Relaxed surfaces of HfZr3O8 (P1)

Miller indices refer to the conventional cell with roughly a = 5.1 Å, b = 5.1 Å, c = 5.3 Å, alpha = 89.9°, beta = 90.0°, gamma = 89.8°. A slab's termination, or an adsorbate's site, needn't be the most stable one. Unless it was free, the lattice is the bulk crystal's, which may come from another functional.

A (111) slab (6 Hf, 48 O and 18 Zr atoms), relaxed in r2SCAN with the first 28 atoms held:
72
Lattice="7.3109 0 0 0.3104 12.5115 0 0 0 23.9151" pbc="T T F"
O 7.085 5.903 8.848
O 3.585 12.158 8.848
O 6.534 3.004 9.128
O 3.034 9.26 9.128
O 5.654 0.433 9.936
O 2.154 6.689 9.936
O 4.144 4.281 9.99
O 0.644 10.537 9.99
O 2.127 1.379 10.327
O 5.938 7.635 10.327
Hf 0.303 0.128 10.748
Hf 4.113 6.384 10.748
Zr 3.843 0.206 10.849
Zr 0.343 6.462 10.849
Zr 2.441 3.394 10.938
Zr 6.252 9.65 10.938
Zr 5.982 3.461 11.034
O 0.642 4.34 11.047
Zr 2.482 9.717 11.034
O 4.452 10.596 11.047
O 4.298 2.294 11.596
O 0.797 8.549 11.596
O 5.782 5.495 11.693
O 2.282 11.751 11.693
O 7.081 1.772 11.819
O 3.581 8.028 11.819
O 3.03 5.13 12.1
O 6.841 11.385 12.1
O 2.932 0.011 6.483
O 0.321 2.162 6.992
O 5.679 4.552 7.002
O 4.259 8.426 6.993
O 1.998 10.285 6.97
O 6.051 11.779 7.146
O 2.281 5.596 7.184
Hf 3.87 10.803 7.457
O 4.192 2.229 7.733
O 0.49 8.301 7.69
Zr 2.263 1.234 7.844
Hf 0.215 4.205 7.815
Zr 6.031 1.216 7.903
Zr 3.868 4.418 7.9
Zr 2.522 7.62 7.911
Zr 0.299 10.603 7.929
Zr 5.879 7.727 8.15
O 0.523 0.118 8.602
O 2.035 3.425 8.666
O 4.294 6.453 8.669
O 5.819 9.696 8.744
O 4.177 0.114 12.902
O 5.988 8.87 12.877
O 2.115 2.755 12.977
O 0.404 6.442 13.078
O 5.931 3.395 13.241
O 2.376 9.731 13.325
Hf 0.741 8.542 13.674
Zr 0.261 2.159 13.792
Hf 4.094 2.202 13.811
Zr 6.164 5.332 13.838
Zr 4.188 8.562 13.79
Zr 2.897 11.833 13.885
O 0.661 0.13 13.993
Zr 2.307 5.255 13.992
Zr 6.345 11.637 14.018
O 2.375 7.311 14.431
O 5.138 6.881 14.497
O 5.812 1.209 14.584
O 3.86 4.17 14.604
O 4.484 10.539 14.563
O 0.555 4.317 14.654
O 7.389 10.062 14.771
O 2.957 1.008 14.932

A (111) slab (6 Hf, 48 O and 18 Zr atoms), relaxed in r2SCAN with the first 21 atoms held:
72
Lattice="7.3109 0 0 0.3104 12.5115 0 0 0 23.9151" pbc="T T F"
O 2.932 0.011 6.483
O 0.321 2.162 6.992
O 5.679 4.552 7.002
O 4.259 8.426 6.993
O 1.998 10.285 6.97
O 6.051 11.779 7.146
O 2.281 5.596 7.184
Hf 3.87 10.803 7.457
O 4.192 2.229 7.733
O 0.49 8.301 7.69
Zr 2.263 1.234 7.844
Hf 0.215 4.205 7.815
Zr 6.031 1.216 7.903
Zr 3.868 4.418 7.9
Zr 2.522 7.62 7.911
Zr 0.299 10.603 7.929
Zr 5.879 7.727 8.15
O 0.523 0.118 8.602
O 2.035 3.425 8.666
O 4.294 6.453 8.669
O 5.819 9.696 8.744
O 7.078 5.868 8.901
O 3.529 12.044 8.943
O 6.536 2.989 9.146
O 3.052 9.216 9.157
O 5.682 0.498 9.875
O 2.126 6.796 9.865
O 4.12 4.298 9.98
O 0.695 10.525 9.966
O 2.163 1.402 10.245
O 5.956 7.645 10.312
Hf 0.378 0.134 10.694
Hf 4.054 6.435 10.735
Zr 3.878 0.228 10.82
Zr 0.377 6.443 10.846
Zr 2.395 3.387 10.874
Zr 6.266 9.683 10.945
Zr 5.938 3.44 11.031
Zr 2.557 9.744 11.006
O 0.572 4.363 11.051
O 4.487 10.62 11.081
O 4.23 2.317 11.586
O 0.876 8.527 11.564
O 2.328 11.789 11.679
O 7.211 1.786 11.768
O 5.61 5.446 11.773
O 3.709 8.087 11.846
O 2.79 5.356 11.992
O 6.873 11.444 12.035
O 4.197 0.153 12.879
O 6.04 8.947 12.877
O 2.127 2.885 12.965
O 0.32 6.456 13.081
O 5.967 3.336 13.205
O 2.41 9.761 13.314
Hf 0.766 8.551 13.638
Zr 0.297 2.167 13.771
Hf 4.119 2.227 13.775
Zr 4.23 8.596 13.807
Zr 2.221 5.282 13.914
Zr 6.057 5.322 13.855
Zr 2.923 11.85 13.862
O 0.687 0.139 13.966
Zr 6.387 11.644 13.984
O 3.946 4.307 14.429
O 2.378 7.314 14.378
O 5.184 6.965 14.547
O 5.828 1.208 14.567
O 0.509 4.329 14.642
O 4.512 10.587 14.562
O 7.438 10.097 14.744
O 2.94 1.078 14.883

A (111) slab with H2O added as an adsorbate (2 H, 6 Hf, 49 O and 18 Zr atoms), relaxed in r2SCAN with the first 23 atoms held:
75
Lattice="7.3109 0 0 0.3104 12.5115 0 0 0 23.9151" pbc="T T F"
O 2.957 1.008 6.483
O 7.389 10.062 6.644
O 5.812 1.209 6.831
O 3.86 4.17 6.811
O 0.555 4.317 6.761
O 5.138 6.881 6.918
O 4.484 10.539 6.852
O 2.375 7.311 6.984
O 0.661 0.13 7.422
Zr 2.307 5.255 7.423
Zr 6.345 11.637 7.397
Zr 2.897 11.833 7.531
Zr 0.261 2.159 7.623
Hf 4.094 2.202 7.605
Zr 6.164 5.332 7.577
Zr 4.188 8.562 7.625
Hf 0.741 8.542 7.741
O 2.376 9.731 8.09
O 5.931 3.395 8.174
O 0.404 6.442 8.337
O 2.115 2.755 8.438
O 4.177 0.114 8.513
O 5.988 8.87 8.539
O 6.854 11.41 9.343
O 2.9 5.272 9.352
O 3.633 8.028 9.546
O 7.157 1.771 9.615
O 5.645 5.477 9.678
O 2.301 11.782 9.673
O 4.251 2.304 9.812
O 0.824 8.516 9.839
O 4.464 10.577 10.236
O 0.577 4.356 10.297
Zr 2.516 9.751 10.308
Zr 5.937 3.459 10.384
Zr 2.402 3.376 10.452
Zr 6.232 9.641 10.463
Zr 3.883 0.204 10.554
Zr 0.305 6.434 10.591
Hf 0.358 0.124 10.685
Hf 4.017 6.432 10.738
O 2.155 1.357 11.12
O 5.883 7.62 11.147
O 4.11 4.312 11.429
O 0.706 10.511 11.412
O 5.684 0.442 11.538
O 2.078 6.713 11.561
O 3.179 9.085 12.081
O 6.527 2.938 12.249
O 3.503 11.937 12.349
O 6.991 5.765 12.52
O 1.991 3.397 12.578
O 5.787 9.768 12.673
O 0.525 0.079 12.817
O 4.173 6.424 12.919
Zr 5.848 7.668 13.381
Zr 0.293 10.576 13.429
Zr 2.265 1.135 13.483
Zr 6.062 1.247 13.484
Zr 3.718 4.345 13.474
Zr 2.497 7.898 13.46
O 0.476 8.363 13.477
O 4.137 2.183 13.605
Hf 0.36 4.187 13.589
Hf 4.034 10.741 13.843
O 2.099 10.054 14.217
O 2.079 5.167 14.34
O 6.048 11.793 14.256
O 0.427 2.137 14.369
O 4.256 8.618 14.427
O 5.624 4.315 14.514
O 3.258 12.405 14.793
H 5.749 5.204 14.969
O 6.22 6.702 15.177
H 5.886 7.09 15.989

A (111) slab with H2O added as an adsorbate (2 H, 6 Hf, 49 O and 18 Zr atoms), relaxed in r2SCAN with the first 21 atoms held:
75
Lattice="7.3109 0 0 0.3104 12.5115 0 0 0 23.9151" pbc="T T F"
O 2.932 0.011 6.483
O 0.321 2.162 6.992
O 5.679 4.552 7.002
O 4.259 8.426 6.993
O 1.998 10.285 6.97
O 6.051 11.779 7.146
O 2.281 5.596 7.184
Hf 3.87 10.803 7.457
O 4.192 2.229 7.733
O 0.49 8.301 7.69
Zr 2.263 1.234 7.844
Hf 0.215 4.205 7.815
Zr 6.031 1.216 7.903
Zr 3.868 4.418 7.9
Zr 2.522 7.62 7.911
Zr 0.299 10.603 7.929
Zr 5.879 7.727 8.15
O 0.523 0.118 8.602
O 2.035 3.425 8.666
O 4.294 6.453 8.669
O 5.819 9.696 8.744
O 7.077 5.87 8.895
O 3.531 12.042 8.949
O 6.537 2.99 9.146
O 3.05 9.213 9.164
O 5.677 0.506 9.882
O 2.126 6.788 9.859
O 4.122 4.294 9.979
O 0.695 10.523 9.967
O 2.166 1.4 10.248
O 5.959 7.643 10.309
Hf 0.382 0.135 10.693
Hf 4.053 6.437 10.734
Zr 3.874 0.222 10.84
Zr 0.379 6.438 10.837
Zr 2.392 3.391 10.867
Zr 6.266 9.677 10.938
Zr 5.935 3.438 11.03
O 0.566 4.363 11.041
Zr 2.56 9.753 11.012
O 4.491 10.62 11.086
O 4.219 2.319 11.598
O 0.887 8.519 11.558
O 2.323 11.787 11.689
O 7.215 1.789 11.765
O 5.603 5.444 11.774
O 3.715 8.092 11.845
O 2.783 5.362 11.981
O 6.86 11.447 12.021
O 4.195 0.158 12.912
O 6.062 8.924 12.866
O 2.114 2.927 12.962
O 0.321 6.448 13.072
O 5.969 3.332 13.203
O 2.4 9.753 13.328
Hf 0.763 8.528 13.623
Zr 0.307 2.172 13.765
Hf 4.11 2.238 13.773
Zr 4.241 8.598 13.802
O 0.65 0.15 13.938
Zr 2.209 5.275 13.903
Zr 6.047 5.319 13.859
Zr 6.332 11.691 13.943
Zr 2.89 11.843 13.942
O 3.951 4.319 14.422
O 2.372 7.301 14.369
O 4.58 10.572 14.494
O 5.809 1.219 14.585
O 5.195 6.974 14.556
O 0.497 4.336 14.653
O 7.421 10.088 14.777
O 2.877 1.141 14.881
H 1.233 10.621 15.589
O 2.14 11.025 15.921
H 1.943 11.737 16.538

A (111) slab with H2O added as an adsorbate (2 H, 6 Hf, 49 O and 18 Zr atoms), relaxed in r2SCAN with the first 23 atoms held:
75
Lattice="7.3109 0 0 0.3104 12.5115 0 0 0 23.9151" pbc="T T F"
O 2.957 1.008 6.483
O 7.389 10.062 6.644
O 5.812 1.209 6.831
O 3.86 4.17 6.811
O 0.555 4.317 6.761
O 5.138 6.881 6.918
O 4.484 10.539 6.852
O 2.375 7.311 6.984
O 0.661 0.13 7.422
Zr 2.307 5.255 7.423
Zr 6.345 11.637 7.397
Zr 2.897 11.833 7.531
Zr 0.261 2.159 7.623
Hf 4.094 2.202 7.605
Zr 6.164 5.332 7.577
Zr 4.188 8.562 7.625
Hf 0.741 8.542 7.741
O 2.376 9.731 8.09
O 5.931 3.395 8.174
O 0.404 6.442 8.337
O 2.115 2.755 8.438
O 4.177 0.114 8.513
O 5.988 8.87 8.539
O 2.888 5.269 9.348
O 6.851 11.421 9.344
O 7.148 1.757 9.617
O 3.638 8.041 9.556
O 5.664 5.467 9.662
O 2.289 11.786 9.691
O 4.241 2.293 9.814
O 0.838 8.52 9.838
O 0.583 4.349 10.31
O 4.459 10.572 10.252
Zr 5.939 3.426 10.377
Zr 6.25 9.678 10.431
Zr 2.526 9.752 10.375
Zr 2.406 3.372 10.5
Zr 0.339 6.431 10.541
Zr 3.884 0.2 10.569
Hf 0.342 0.123 10.727
Hf 4.036 6.41 10.67
O 5.907 7.638 11.081
O 2.135 1.376 11.152
O 4.14 4.296 11.405
O 0.692 10.517 11.428
O 2.1 6.711 11.532
O 5.668 0.417 11.558
O 6.56 2.929 12.245
O 3.049 9.11 12.2
O 3.442 11.909 12.33
O 7.024 5.865 12.488
O 2.003 3.447 12.646
O 5.786 9.695 12.608
O 4.257 6.418 12.777
O 0.513 0.095 12.861
Zr 5.857 7.711 13.198
Zr 2.25 1.222 13.437
O 4.135 2.208 13.436
Zr 3.851 4.382 13.472
Zr 2.49 7.588 13.501
Zr 0.327 10.545 13.468
Zr 6.054 1.232 13.598
Hf 0.226 4.208 13.553
O 0.456 8.278 13.724
Hf 3.955 10.68 13.792
O 2.196 5.533 14.201
O 6.073 11.649 14.233
O 0.456 2.169 14.387
O 5.669 4.439 14.362
O 4.266 8.439 14.378
O 2.075 10.243 14.374
O 3.114 0.016 14.765
H 4.307 0.774 15.485
O 5.161 1.302 15.69
H 5.66 0.747 16.298

A (111) slab with H2O added as an adsorbate (2 H, 6 Hf, 49 O and 18 Zr atoms), relaxed in r2SCAN with the first 23 atoms held:
75
Lattice="7.3109 0 0 0.3104 12.5115 0 0 0 23.9151" pbc="T T F"
O 2.957 1.008 6.483
O 7.389 10.062 6.644
O 5.812 1.209 6.831
O 3.86 4.17 6.811
O 0.555 4.317 6.761
O 5.138 6.881 6.918
O 4.484 10.539 6.852
O 2.375 7.311 6.984
O 0.661 0.13 7.422
Zr 2.307 5.255 7.423
Zr 6.345 11.637 7.397
Zr 2.897 11.833 7.531
Zr 0.261 2.159 7.623
Hf 4.094 2.202 7.605
Zr 6.164 5.332 7.577
Zr 4.188 8.562 7.625
Hf 0.741 8.542 7.741
O 2.376 9.731 8.09
O 5.931 3.395 8.174
O 0.404 6.442 8.337
O 2.115 2.755 8.438
O 4.177 0.114 8.513
O 5.988 8.87 8.539
O 6.896 11.396 9.328
O 2.847 5.274 9.366
O 3.637 8.027 9.537
O 7.142 1.753 9.611
O 5.634 5.465 9.67
O 2.303 11.81 9.691
O 4.219 2.285 9.822
O 0.849 8.509 9.826
O 4.47 10.585 10.203
O 0.561 4.333 10.349
Zr 2.543 9.744 10.341
Zr 5.905 3.434 10.365
Zr 6.263 9.68 10.416
Zr 2.366 3.372 10.514
Zr 3.848 0.208 10.561
Zr 0.346 6.415 10.591
Hf 0.35 0.115 10.705
Hf 4.008 6.423 10.687
O 5.934 7.637 11.082
O 2.095 1.417 11.206
O 4.083 4.284 11.416
O 0.746 10.467 11.424
O 5.671 0.322 11.505
O 2.073 6.726 11.588
O 3.235 9.073 12.09
O 6.435 2.825 12.2
O 3.473 11.913 12.329
O 6.989 5.809 12.562
O 5.847 9.743 12.58
O 0.503 0.003 12.822
O 1.942 3.569 12.846
O 4.27 6.442 12.766
Zr 5.864 7.71 13.181
Zr 0.309 10.531 13.444
Zr 2.197 1.138 13.53
Zr 5.956 1.142 13.465
O 4.075 2.072 13.521
Zr 3.791 4.429 13.473
Zr 2.529 7.853 13.533
Hf 7.342 4.088 13.66
O 0.43 8.272 13.711
Hf 4.022 10.706 13.805
O 2.126 9.963 14.222
O 6.012 11.68 14.251
O 0.274 1.997 14.353
O 5.464 4.235 14.415
O 4.38 8.567 14.386
O 2.655 5.933 14.54
O 3.208 12.342 14.779
H 1.928 5.586 15.138
O 0.702 4.727 15.465
H 0.253 4.55 16.292

A (111) slab with H2O added as an adsorbate (2 H, 6 Hf, 49 O and 18 Zr atoms), relaxed in r2SCAN with the first 21 atoms held:
75
Lattice="7.3109 0 0 0.3104 12.5115 0 0 0 23.9151" pbc="T T F"
O 2.932 0.011 6.483
O 0.321 2.162 6.992
O 5.679 4.552 7.002
O 4.259 8.426 6.993
O 1.998 10.285 6.97
O 6.051 11.779 7.146
O 2.281 5.596 7.184
Hf 3.87 10.803 7.457
O 4.192 2.229 7.733
O 0.49 8.301 7.69
Zr 2.263 1.234 7.844
Hf 0.215 4.205 7.815
Zr 6.031 1.216 7.903
Zr 3.868 4.418 7.9
Zr 2.522 7.62 7.911
Zr 0.299 10.603 7.929
Zr 5.879 7.727 8.15
O 0.523 0.118 8.602
O 2.035 3.425 8.666
O 4.294 6.453 8.669
O 5.819 9.696 8.744
O 7.082 5.874 8.897
O 3.528 12.041 8.946
O 6.537 2.998 9.145
O 3.067 9.236 9.132
O 5.672 0.504 9.872
O 2.136 6.819 9.872
O 4.106 4.29 9.983
O 0.685 10.521 9.959
O 2.19 1.401 10.258
O 5.961 7.651 10.312
Hf 0.367 0.173 10.71
Hf 4.068 6.409 10.734
Zr 3.881 0.221 10.823
Zr 0.38 6.456 10.834
Zr 2.397 3.375 10.903
Zr 6.272 9.692 10.93
Zr 2.558 9.732 10.968
Zr 6.004 3.404 11.052
O 0.603 4.38 11.06
O 4.487 10.624 11.094
O 4.257 2.339 11.617
O 0.883 8.551 11.553
O 7.215 1.813 11.74
O 2.304 11.757 11.656
O 5.632 5.433 11.767
O 3.72 8.075 11.837
O 2.815 5.34 12.009
O 6.851 11.476 12.038
O 4.087 0.192 12.893
O 6.061 8.958 12.869
O 2.146 2.823 13.05
O 0.324 6.508 13.038
O 5.979 3.346 13.283
O 2.431 9.754 13.294
Hf 0.769 8.552 13.622
Hf 4.167 2.275 13.742
Zr 6.073 5.363 13.845
Zr 4.255 8.596 13.788
Zr 2.873 11.762 13.797
Zr 2.239 5.327 13.931
O 0.762 0.133 14.001
Zr 0.3 2.194 14.007
Zr 6.386 11.625 13.988
O 2.387 7.339 14.381
O 5.806 1.145 14.494
O 3.94 4.314 14.455
O 4.541 10.571 14.528
O 5.198 6.992 14.566
O 0.497 4.512 14.661
O 7.478 10.101 14.739
O 3.128 0.974 15.066
H 2.392 1.356 15.613
O 0.973 2.132 15.927
H 0.997 2.951 16.425

A (111) slab with NH3 added as an adsorbate (3 H, 6 Hf, 1 N, 48 O and 18 Zr atoms), relaxed in r2SCAN with the first 21 atoms held:
76
Lattice="7.3109 0 0 0.3104 12.5115 0 0 0 23.9151" pbc="T T F"
O 2.932 0.011 6.483
O 0.321 2.162 6.992
O 5.679 4.552 7.002
O 4.259 8.426 6.993
O 1.998 10.285 6.97
O 6.051 11.779 7.146
O 2.281 5.596 7.184
Hf 3.87 10.803 7.457
O 4.192 2.229 7.733
O 0.49 8.301 7.69
Zr 2.263 1.234 7.844
Hf 0.215 4.205 7.815
Zr 6.031 1.216 7.903
Zr 3.868 4.418 7.9
Zr 2.522 7.62 7.911
Zr 0.299 10.603 7.929
Zr 5.879 7.727 8.15
O 0.523 0.118 8.602
O 2.035 3.425 8.666
O 4.294 6.453 8.669
O 5.819 9.696 8.744
O 7.078 5.873 8.892
O 3.535 12.045 8.948
O 6.539 2.989 9.146
O 3.051 9.22 9.159
O 5.677 0.508 9.886
O 2.128 6.796 9.856
O 4.127 4.292 9.98
O 0.696 10.524 9.963
O 2.172 1.402 10.25
O 5.961 7.644 10.308
Hf 0.385 0.133 10.693
Hf 4.057 6.437 10.732
Zr 3.874 0.219 10.847
Zr 0.383 6.443 10.838
Zr 2.394 3.394 10.868
Zr 6.269 9.68 10.935
Zr 5.944 3.437 11.033
O 0.567 4.366 11.032
Zr 2.56 9.754 11.009
O 4.493 10.622 11.087
O 4.226 2.317 11.607
O 0.889 8.528 11.561
O 2.323 11.786 11.683
O 7.228 1.783 11.775
O 5.605 5.445 11.775
O 3.709 8.092 11.839
O 2.782 5.373 11.973
O 6.868 11.445 12.026
O 4.192 0.148 12.925
O 6.054 8.923 12.854
O 2.112 2.96 12.957
O 0.328 6.45 13.072
O 5.994 3.337 13.203
O 2.41 9.763 13.341
Hf 0.765 8.542 13.631
Zr 0.324 2.168 13.773
Hf 4.131 2.244 13.77
Zr 4.246 8.592 13.793
Zr 2.213 5.272 13.898
Zr 6.058 5.323 13.862
O 0.659 0.138 13.969
Zr 6.355 11.66 13.957
Zr 2.896 11.847 13.955
O 3.966 4.328 14.416
O 2.38 7.306 14.38
O 4.568 10.557 14.543
O 5.817 1.224 14.589
O 5.208 6.98 14.567
O 0.505 4.345 14.67
O 7.401 10.076 14.762
O 2.86 1.189 14.866
H 1.409 10.753 16.051
N 2.279 11.284 16.163
H 2.953 10.753 16.697
H 2.098 12.152 16.65

A (111) slab with NH3 added as an adsorbate (3 H, 6 Hf, 1 N, 48 O and 18 Zr atoms), relaxed in r2SCAN with the first 23 atoms held:
76
Lattice="7.3109 0 0 0.3104 12.5115 0 0 0 23.9151" pbc="T T F"
O 2.957 1.008 6.483
O 7.389 10.062 6.644
O 5.812 1.209 6.831
O 3.86 4.17 6.811
O 0.555 4.317 6.761
O 5.138 6.881 6.918
O 4.484 10.539 6.852
O 2.375 7.311 6.984
O 0.661 0.13 7.422
Zr 2.307 5.255 7.423
Zr 6.345 11.637 7.397
Zr 2.897 11.833 7.531
Zr 0.261 2.159 7.623
Hf 4.094 2.202 7.605
Zr 6.164 5.332 7.577
Zr 4.188 8.562 7.625
Hf 0.741 8.542 7.741
O 2.376 9.731 8.09
O 5.931 3.395 8.174
O 0.404 6.442 8.337
O 2.115 2.755 8.438
O 4.177 0.114 8.513
O 5.988 8.87 8.539
O 6.865 11.414 9.344
O 2.873 5.266 9.359
O 3.625 8.02 9.526
O 7.158 1.752 9.617
O 5.64 5.47 9.67
O 2.309 11.797 9.683
O 4.219 2.294 9.815
O 0.837 8.509 9.826
O 0.571 4.349 10.308
O 4.485 10.586 10.274
Zr 5.919 3.432 10.368
Zr 2.527 9.74 10.366
Zr 2.383 3.386 10.48
Zr 0.326 6.436 10.539
Zr 6.292 9.681 10.454
Zr 3.859 0.193 10.561
Hf 0.346 0.072 10.725
Hf 4.007 6.43 10.696
O 5.902 7.657 11.093
O 2.102 1.377 11.182
O 4.091 4.284 11.43
O 0.752 10.481 11.423
O 5.667 0.464 11.512
O 2.068 6.737 11.538
O 3.271 9.017 12.088
O 6.503 2.958 12.239
O 3.46 11.947 12.353
O 6.985 5.829 12.466
O 1.977 3.409 12.68
O 5.854 9.743 12.679
O 4.231 6.406 12.803
O 0.472 0.041 12.87
Zr 5.863 7.685 13.207
Zr 2.124 1.291 13.385
Zr 5.968 1.197 13.479
Zr 3.787 4.419 13.505
Zr 2.491 7.712 13.506
O 4.069 2.122 13.647
Hf 0.171 4.225 13.573
O 0.431 8.2 13.738
Zr 0.315 10.534 13.707
Hf 4.051 10.588 13.675
O 5.779 11.847 14.148
O 2.159 5.513 14.21
O 2.214 9.863 14.167
O 0.385 2.139 14.354
O 5.634 4.453 14.39
O 4.358 8.433 14.399
O 3.027 12.335 14.841
H 2.281 11.989 15.365
N 0.369 10.878 15.757
H 6.958 11.35 16.283
H 1.034 10.45 16.39

A (111) slab with NH3 added as an adsorbate (3 H, 6 Hf, 1 N, 48 O and 18 Zr atoms), relaxed in r2SCAN with the first 21 atoms held:
76
Lattice="7.3109 0 0 0.3104 12.5115 0 0 0 23.9151" pbc="T T F"
O 2.932 0.011 6.483
O 0.321 2.162 6.992
O 5.679 4.552 7.002
O 4.259 8.426 6.993
O 1.998 10.285 6.97
O 6.051 11.779 7.146
O 2.281 5.596 7.184
Hf 3.87 10.803 7.457
O 4.192 2.229 7.733
O 0.49 8.301 7.69
Zr 2.263 1.234 7.844
Hf 0.215 4.205 7.815
Zr 6.031 1.216 7.903
Zr 3.868 4.418 7.9
Zr 2.522 7.62 7.911
Zr 0.299 10.603 7.929
Zr 5.879 7.727 8.15
O 0.523 0.118 8.602
O 2.035 3.425 8.666
O 4.294 6.453 8.669
O 5.819 9.696 8.744
O 7.08 5.871 8.898
O 3.523 12.04 8.943
O 6.538 2.994 9.15
O 3.056 9.216 9.152
O 5.676 0.502 9.872
O 2.131 6.791 9.871
O 4.115 4.292 9.981
O 0.695 10.524 9.96
O 2.17 1.406 10.247
O 5.957 7.646 10.313
Hf 0.376 0.157 10.704
Hf 4.061 6.422 10.733
Zr 3.877 0.229 10.815
Zr 0.377 6.447 10.838
Zr 2.397 3.382 10.89
Zr 6.272 9.687 10.933
Zr 5.965 3.408 11.048
Zr 2.558 9.749 10.993
O 0.585 4.367 11.066
O 4.491 10.62 11.08
O 4.228 2.328 11.608
O 0.881 8.538 11.555
O 2.325 11.787 11.671
O 7.191 1.786 11.768
O 5.621 5.434 11.769
O 3.711 8.08 11.843
O 2.812 5.341 12.007
O 6.882 11.445 12.032
O 4.187 0.154 12.863
O 6.049 8.956 12.875
O 2.117 2.839 13.015
O 0.321 6.489 13.059
O 5.964 3.339 13.26
O 2.422 9.764 13.308
Hf 0.773 8.56 13.629
Hf 4.124 2.22 13.781
Zr 6.069 5.349 13.839
Zr 4.24 8.602 13.794
Zr 2.927 11.837 13.846
Zr 0.285 2.19 13.892
Zr 2.237 5.312 13.925
O 0.719 0.133 13.995
Zr 6.392 11.632 13.972
O 2.377 7.331 14.391
O 3.917 4.291 14.473
O 5.817 1.166 14.557
O 5.177 6.97 14.554
O 4.53 10.578 14.555
O 0.507 4.432 14.657
O 7.449 10.093 14.755
O 3.056 1 14.958
H 1.766 1.601 16.114
N 0.833 2.034 16.183
H 0.204 1.415 16.678
H 0.892 2.913 16.682

A (111) slab with NH3 added as an adsorbate (3 H, 6 Hf, 1 N, 48 O and 18 Zr atoms), relaxed in r2SCAN with the first 23 atoms held:
76
Lattice="7.3109 0 0 0.3104 12.5115 0 0 0 23.9151" pbc="T T F"
O 2.957 1.008 6.483
O 7.389 10.062 6.644
O 5.812 1.209 6.831
O 3.86 4.17 6.811
O 0.555 4.317 6.761
O 5.138 6.881 6.918
O 4.484 10.539 6.852
O 2.375 7.311 6.984
O 0.661 0.13 7.422
Zr 2.307 5.255 7.423
Zr 6.345 11.637 7.397
Zr 2.897 11.833 7.531
Zr 0.261 2.159 7.623
Hf 4.094 2.202 7.605
Zr 6.164 5.332 7.577
Zr 4.188 8.562 7.625
Hf 0.741 8.542 7.741
O 2.376 9.731 8.09
O 5.931 3.395 8.174
O 0.404 6.442 8.337
O 2.115 2.755 8.438
O 4.177 0.114 8.513
O 5.988 8.87 8.539
O 6.863 11.406 9.337
O 2.89 5.263 9.351
O 7.137 1.758 9.61
O 3.644 8.038 9.552
O 5.651 5.469 9.66
O 2.297 11.792 9.692
O 4.232 2.294 9.813
O 0.842 8.51 9.836
O 4.464 10.579 10.245
Zr 5.905 3.447 10.337
O 0.573 4.341 10.334
Zr 2.529 9.739 10.367
Zr 6.239 9.656 10.445
Zr 2.391 3.381 10.508
Zr 3.856 0.201 10.56
Zr 0.337 6.439 10.575
Hf 0.347 0.117 10.7
Hf 4.037 6.424 10.69
O 5.925 7.632 11.102
O 2.123 1.397 11.162
O 4.116 4.291 11.427
O 0.694 10.497 11.417
O 5.664 0.385 11.536
O 2.105 6.699 11.542
O 6.496 2.874 12.195
O 3.122 9.106 12.155
O 3.461 11.925 12.336
O 7.012 5.805 12.514
O 1.992 3.48 12.735
O 5.788 9.726 12.658
O 0.512 0.053 12.826
O 4.28 6.436 12.79
Zr 5.858 7.704 13.291
Zr 0.312 10.548 13.445
Zr 2.247 1.142 13.505
Zr 5.985 1.137 13.511
Hf 7.411 4.075 13.488
Zr 3.786 4.433 13.502
Zr 2.495 7.664 13.516
O 4.134 2.127 13.584
O 0.484 8.303 13.563
Hf 3.932 10.661 13.806
O 2.352 5.679 14.325
O 2.051 10.083 14.326
O 6.042 11.725 14.267
O 0.324 2.097 14.376
O 5.605 4.35 14.413
O 4.241 8.524 14.413
O 3.257 12.386 14.776
H 5.919 5.866 15.466
N 6.201 6.855 15.493
H 7.15 6.904 15.847
H 5.585 7.355 16.124

A (111) slab with NH3 added as an adsorbate (3 H, 6 Hf, 1 N, 48 O and 18 Zr atoms), relaxed in r2SCAN with the first 23 atoms held:
76
Lattice="7.3109 0 0 0.3104 12.5115 0 0 0 23.9151" pbc="T T F"
O 2.957 1.008 6.483
O 7.389 10.062 6.644
O 5.812 1.209 6.831
O 3.86 4.17 6.811
O 0.555 4.317 6.761
O 5.138 6.881 6.918
O 4.484 10.539 6.852
O 2.375 7.311 6.984
O 0.661 0.13 7.422
Zr 2.307 5.255 7.423
Zr 6.345 11.637 7.397
Zr 2.897 11.833 7.531
Zr 0.261 2.159 7.623
Hf 4.094 2.202 7.605
Zr 6.164 5.332 7.577
Zr 4.188 8.562 7.625
Hf 0.741 8.542 7.741
O 2.376 9.731 8.09
O 5.931 3.395 8.174
O 0.404 6.442 8.337
O 2.115 2.755 8.438
O 4.177 0.114 8.513
O 5.988 8.87 8.539
O 6.859 11.42 9.345
O 2.886 5.267 9.352
O 3.629 8.032 9.543
O 7.153 1.758 9.619
O 5.654 5.472 9.663
O 2.29 11.789 9.691
O 4.242 2.295 9.817
O 0.834 8.521 9.836
O 4.461 10.569 10.236
O 0.578 4.35 10.304
Zr 5.941 3.433 10.381
Zr 2.529 9.749 10.359
Zr 6.252 9.681 10.427
Zr 2.407 3.374 10.499
Zr 0.328 6.43 10.542
Zr 3.887 0.199 10.567
Hf 0.347 0.126 10.728
Hf 4.017 6.417 10.682
O 5.89 7.646 11.083
O 2.142 1.371 11.165
O 4.145 4.298 11.414
O 0.704 10.508 11.436
O 2.077 6.701 11.54
O 5.671 0.412 11.554
O 3.098 9.05 12.15
O 6.563 2.923 12.249
O 3.457 11.891 12.327
O 6.987 5.851 12.483
O 2.008 3.471 12.625
O 5.793 9.721 12.612
O 4.233 6.421 12.803
O 0.513 0.079 12.871
Zr 5.835 7.716 13.191
Zr 2.265 1.195 13.458
O 4.126 2.202 13.51
Zr 3.827 4.396 13.472
Zr 2.477 7.662 13.509
Zr 0.303 10.546 13.464
Zr 6.082 1.247 13.595
Hf 0.248 4.23 13.554
O 0.418 8.259 13.724
Hf 3.966 10.695 13.811
O 2.16 5.516 14.211
O 2.083 10.087 14.306
O 6.065 11.676 14.251
O 0.505 2.18 14.38
O 5.667 4.4 14.392
O 4.285 8.463 14.393
O 3.335 12.443 14.77
H 4.495 0.947 15.829
N 5.399 1.428 15.818
H 5.287 2.406 16.066
H 6.023 0.988 16.482
